Relaxed structures from a DFT study of tricarbonyl(1,3-cyclohexadiene)ruthenium adsorbed on Si(100)-(2×1), with one Cl on each dimer atom

They can include metastable forms and reference structures, such as a clean host or a free molecule. Learned potentials proposed many of the starting structures, and made any amorphous part.

A slab (C9Cl8H24O3RuSi56), relaxed in r2SCAN+rVV10 with the first 32 atoms held:
101
Lattice="10.8715 0 0 0 10.8715 0 0 0 32" pbc="T T F"
H 0.805 0.805 5.004
H 6.24 0.804 5
H 1.913 1.913 5.004
H 7.35 1.914 5
H 3.523 3.523 5.004
H 8.958 3.522 5
H 4.63 4.63 5.004
H 10.068 4.632 5
H 0.804 6.24 5
H 6.241 6.241 5.004
H 7.348 7.348 5.004
H 1.914 7.35 5
H 3.522 8.958 5
H 8.959 8.959 5.004
H 4.632 10.068 5
H 10.066 10.066 5.004
Si 0 0 5.927
Si 5.436 0 5.927
Si 2.718 2.718 5.927
Si 8.154 2.718 5.927
Si 0 5.436 5.927
Si 5.436 5.436 5.927
Si 2.718 8.154 5.927
Si 8.154 8.154 5.927
Si 4.077 1.359 7.286
Si 9.513 1.359 7.286
Si 1.359 4.077 7.286
Si 6.795 4.077 7.286
Si 4.077 6.795 7.286
Si 9.513 6.795 7.286
Si 1.359 9.513 7.286
Si 6.795 9.513 7.286
Si 8.133 0.022 8.644
Si 5.459 2.695 8.643
Si 10.85 2.74 8.643
Si 8.176 5.414 8.641
Si 2.696 5.458 8.643
Si 0.02 8.134 8.643
Si 5.415 8.176 8.643
Si 2.74 10.85 8.641
Si 1.358 1.355 9.921
Si 4.078 4.076 9.92
Si 6.799 6.796 9.921
Si 9.512 9.514 9.927
Si 6.796 1.359 10.079
Si 9.511 4.077 10.076
Si 1.358 6.797 10.076
Si 4.078 9.515 10.076
Si 0 0.001 11.25
Si 2.719 2.714 11.238
Si 5.441 5.436 11.238
Si 8.154 8.154 11.25
Si 5.437 0 11.477
Si 8.155 2.717 11.477
Si 10.867 5.439 11.47
Si 2.716 8.159 11.471
Si 9.579 1.295 12.732
Si 4.01 1.425 12.725
Si 1.419 4.008 12.708
Si 6.73 4.145 12.726
Si 4.147 6.735 12.709
Si 9.447 6.861 12.732
Si 6.86 9.447 12.732
Si 1.294 9.579 12.732
Si 2.216 0.507 13.944
Si 0.507 2.22 13.941
Si 4.924 3.231 13.929
Si 3.214 4.94 13.904
Si 7.649 5.939 13.945
Si 5.935 7.647 13.941
Si 10.371 8.655 13.949
Si 8.659 10.367 13.944
Cl 2.696 5.46 15.83
Cl 2.71 0.011 15.878
Cl 0.027 2.74 15.875
Cl 5.4 2.757 15.88
Cl 8.145 5.446 15.88
Cl 5.415 8.127 15.876
Cl 10.87 8.157 15.884
Cl 8.156 10.87 15.877
H 3.053 3.382 17.992
H 4.83 5.199 17.961
O 2.9 8.474 18.246
O 10.621 5.256 18.272
C 0.776 5.457 18.744
C 2.723 7.447 18.726
C 3.391 3.855 18.907
C 4.38 4.867 18.889
Ru 2.482 5.744 19.563
H 5.248 6.387 20.131
H 1.912 2.975 20.189
C 2.781 3.626 20.183
C 4.616 5.504 20.151
C 1.896 6.337 21.278
C 3.648 3.561 21.422
H 5.725 4.217 21.449
C 4.722 4.659 21.403
H 4.112 2.57 21.479
H 3.017 3.655 22.308
H 4.632 5.303 22.28
O 1.597 6.642 22.341

A slab (C9Cl8H24O3RuSi56), relaxed in r2SCAN+rVV10 with the first 32 atoms held:
101
Lattice="10.8715 0 0 0 10.8715 0 0 0 32" pbc="T T F"
H 0.805 0.805 5.004
H 6.24 0.804 5
H 1.913 1.913 5.004
H 7.35 1.914 5
H 3.523 3.523 5.004
H 8.958 3.522 5
H 4.63 4.63 5.004
H 10.068 4.632 5
H 0.804 6.24 5
H 6.241 6.241 5.004
H 7.348 7.348 5.004
H 1.914 7.35 5
H 3.522 8.958 5
H 8.959 8.959 5.004
H 4.632 10.068 5
H 10.066 10.066 5.004
Si 0 0 5.927
Si 5.436 0 5.927
Si 2.718 2.718 5.927
Si 8.154 2.718 5.927
Si 0 5.436 5.927
Si 5.436 5.436 5.927
Si 2.718 8.154 5.927
Si 8.154 8.154 5.927
Si 4.077 1.359 7.286
Si 9.513 1.359 7.286
Si 1.359 4.077 7.286
Si 6.795 4.077 7.286
Si 4.077 6.795 7.286
Si 9.513 6.795 7.286
Si 1.359 9.513 7.286
Si 6.795 9.513 7.286
Si 8.132 0.022 8.643
Si 5.458 2.696 8.641
Si 10.85 2.74 8.643
Si 8.174 5.416 8.643
Si 2.697 5.458 8.643
Si 0.022 8.132 8.641
Si 5.415 8.175 8.644
Si 2.741 10.849 8.643
Si 1.36 1.359 9.92
Si 4.081 4.079 9.921
Si 6.794 6.796 9.927
Si 9.512 9.509 9.921
Si 6.793 1.359 10.076
Si 9.511 4.079 10.076
Si 1.36 6.798 10.076
Si 4.078 9.512 10.079
Si 2.723 2.718 11.238
Si 5.436 5.436 11.25
Si 8.154 8.154 11.25
Si 0.001 10.868 11.238
Si 5.436 0 11.477
Si 8.149 2.721 11.47
Si 10.869 5.441 11.47
Si 2.719 8.154 11.477
Si 9.573 1.29 12.708
Si 4.012 1.427 12.726
Si 1.429 4.017 12.708
Si 6.729 4.143 12.732
Si 4.142 6.729 12.732
Si 9.448 6.862 12.732
Si 6.861 9.448 12.732
Si 1.292 9.578 12.725
Si 2.206 0.513 13.929
Si 0.496 2.223 13.904
Si 4.931 3.221 13.945
Si 3.217 4.929 13.941
Si 7.653 5.937 13.949
Si 5.941 7.65 13.944
Si 10.369 8.661 13.944
Si 8.661 10.373 13.941
Cl 10.849 2.743 15.829
Cl 2.681 0.04 15.88
Cl 8.18 0.022 15.875
Cl 5.427 2.728 15.88
Cl 2.697 5.409 15.876
Cl 8.151 5.439 15.883
Cl 5.438 8.152 15.877
Cl 10.863 8.165 15.878
H 0.344 0.675 17.997
H 2.112 2.501 17.963
O 0.168 5.767 18.236
O 7.902 2.533 18.27
C 8.927 2.742 18.742
C 10.866 4.741 18.719
C 0.678 1.152 18.91
C 1.663 2.169 18.892
Ru 10.631 3.039 19.56
H 2.522 3.696 20.13
H 10.074 0.269 20.192
C 0.068 0.924 20.186
C 1.894 2.81 20.152
C 10.041 3.635 21.273
C 0.933 0.867 21.427
C 2.003 1.969 21.406
H 3.007 1.532 21.454
H 1.402 10.749 21.488
H 0.301 0.96 22.311
H 1.909 2.615 22.281
O 9.739 3.942 22.335

A slab (C9Cl8H24O3RuSi56), relaxed in r2SCAN+rVV10 with the first 32 atoms held:
101
Lattice="10.8715 0 0 0 10.8715 0 0 0 32" pbc="T T F"
H 0.805 0.805 5.004
H 6.24 0.804 5
H 1.913 1.913 5.004
H 7.35 1.914 5
H 3.523 3.523 5.004
H 8.958 3.522 5
H 4.63 4.63 5.004
H 10.068 4.632 5
H 0.804 6.24 5
H 6.241 6.241 5.004
H 7.348 7.348 5.004
H 1.914 7.35 5
H 3.522 8.958 5
H 8.959 8.959 5.004
H 4.632 10.068 5
H 10.066 10.066 5.004
Si 0 0 5.927
Si 5.436 0 5.927
Si 2.718 2.718 5.927
Si 8.154 2.718 5.927
Si 0 5.436 5.927
Si 5.436 5.436 5.927
Si 2.718 8.154 5.927
Si 8.154 8.154 5.927
Si 4.077 1.359 7.286
Si 9.513 1.359 7.286
Si 1.359 4.077 7.286
Si 6.795 4.077 7.286
Si 4.077 6.795 7.286
Si 9.513 6.795 7.286
Si 1.359 9.513 7.286
Si 6.795 9.513 7.286
Si 8.133 0.022 8.642
Si 5.458 2.696 8.643
Si 10.85 2.74 8.642
Si 8.175 5.415 8.643
Si 2.697 5.458 8.642
Si 0.022 8.132 8.644
Si 5.414 8.175 8.642
Si 2.74 10.85 8.643
Si 1.359 1.36 9.921
Si 4.079 4.079 9.922
Si 6.793 6.795 9.923
Si 9.511 9.512 9.922
Si 6.797 1.359 10.077
Si 9.513 4.077 10.077
Si 1.36 6.793 10.077
Si 4.078 9.512 10.076
Si 10.87 0 11.242
Si 2.718 2.722 11.241
Si 5.437 5.436 11.248
Si 8.15 8.154 11.245
Si 8.155 2.719 11.476
Si 0.001 5.434 11.474
Si 2.721 8.15 11.472
Si 5.439 10.87 11.472
Si 9.579 1.293 12.726
Si 4.016 1.428 12.715
Si 1.424 4.009 12.727
Si 6.732 4.144 12.729
Si 4.144 6.729 12.73
Si 9.445 6.859 12.721
Si 6.858 9.446 12.731
Si 1.294 9.575 12.716
Si 2.221 0.501 13.918
Si 0.508 2.206 13.939
Si 4.933 3.221 13.939
Si 3.221 4.931 13.939
Si 7.656 5.939 13.946
Si 5.941 7.647 13.948
Si 10.366 8.659 13.926
Si 8.658 10.368 13.938
Cl 2.75 10.863 15.845
Cl 0.028 2.687 15.877
Cl 5.431 2.722 15.873
Cl 2.714 5.42 15.878
Cl 8.174 5.443 15.874
Cl 5.442 8.133 15.888
Cl 10.844 8.169 15.871
Cl 8.178 10.842 15.883
H 2.505 8.026 17.355
O 0.043 5.042 18.089
H 1.217 10.07 18.147
C 2.434 8.275 18.407
C 0.286 6.023 18.631
C 1.725 9.418 18.848
H 3.312 6.46 19.141
O 8.746 8.743 19.179
C 9.797 8.311 19.333
C 2.91 7.419 19.454
Ru 0.697 7.625 19.585
C 1.6 9.548 20.267
H 4.604 8.293 20.423
H 0.927 10.322 20.621
C 3.568 8.032 20.672
C 2.799 9.273 21.15
H 3.451 10.154 21.145
C 0.533 6.934 21.355
H 3.624 7.284 21.465
H 2.465 9.147 22.181
O 0.5 6.56 22.438

A slab (C9Cl8H24O3RuSi56), relaxed in r2SCAN+rVV10 with the first 32 atoms held:
101
Lattice="10.8715 0 0 0 10.8715 0 0 0 32" pbc="T T F"
H 0.805 0.805 5.004
H 6.24 0.804 5
H 1.913 1.913 5.004
H 7.35 1.914 5
H 3.523 3.523 5.004
H 8.958 3.522 5
H 4.63 4.63 5.004
H 10.068 4.632 5
H 0.804 6.24 5
H 6.241 6.241 5.004
H 7.348 7.348 5.004
H 1.914 7.35 5
H 3.522 8.958 5
H 8.959 8.959 5.004
H 4.632 10.068 5
H 10.066 10.066 5.004
Si 0 0 5.927
Si 5.436 0 5.927
Si 2.718 2.718 5.927
Si 8.154 2.718 5.927
Si 0 5.436 5.927
Si 5.436 5.436 5.927
Si 2.718 8.154 5.927
Si 8.154 8.154 5.927
Si 4.077 1.359 7.286
Si 9.513 1.359 7.286
Si 1.359 4.077 7.286
Si 6.795 4.077 7.286
Si 4.077 6.795 7.286
Si 9.513 6.795 7.286
Si 1.359 9.513 7.286
Si 6.795 9.513 7.286
Si 8.132 0.022 8.643
Si 5.458 2.696 8.642
Si 10.85 2.739 8.643
Si 8.175 5.414 8.643
Si 2.696 5.458 8.643
Si 0.022 8.133 8.642
Si 5.415 8.175 8.643
Si 2.74 10.85 8.643
Si 1.359 1.358 9.922
Si 4.079 4.078 9.921
Si 6.795 6.794 9.924
Si 9.512 9.511 9.923
Si 6.793 1.359 10.077
Si 9.512 4.077 10.076
Si 1.359 6.797 10.077
Si 4.077 9.512 10.077
Si 2.722 2.718 11.24
Si 5.436 5.437 11.247
Si 8.154 8.151 11.247
Si -0.001 10.87 11.243
Si 5.436 0 11.475
Si 8.151 2.719 11.473
Si 10.87 5.438 11.472
Si 2.719 8.154 11.475
Si 9.575 1.293 12.72
Si 4.009 1.423 12.725
Si 1.429 4.016 12.714
Si 6.73 4.144 12.729
Si 4.144 6.731 12.729
Si 9.446 6.857 12.731
Si 6.86 9.446 12.725
Si 1.293 9.578 12.725
Si 2.208 0.507 13.938
Si 0.503 2.221 13.918
Si 4.93 3.221 13.936
Si 3.221 4.933 13.938
Si 7.647 5.94 13.947
Si 5.938 7.654 13.946
Si 10.37 8.655 13.939
Si 8.661 10.363 13.933
Cl -0.001 2.75 15.846
Cl 2.69 0.026 15.875
Cl 5.421 2.715 15.875
Cl 2.725 5.428 15.874
Cl 8.131 5.437 15.887
Cl 5.442 8.171 15.874
Cl 10.852 8.168 15.88
Cl 8.176 10.837 15.881
H 8.05 2.522 17.242
O 5.061 0.042 18.06
H 10.068 1.339 18.236
C 8.249 2.545 18.306
C 6.013 0.37 18.61
C 9.378 1.893 18.859
H 6.391 3.457 18.872
C 7.338 3.097 19.264
O 8.736 8.949 19.485
C 8.282 10.001 19.526
Ru 7.561 0.903 19.593
H 8.142 4.879 20.129
C 9.437 1.891 20.289
C 7.882 3.864 20.451
H 10.2 1.262 20.738
C 9.108 3.158 21.05
H 9.98 3.82 21.028
H 7.096 3.973 21.2
C 6.785 0.891 21.334
H 8.937 2.913 22.1
O 6.357 0.957 22.395
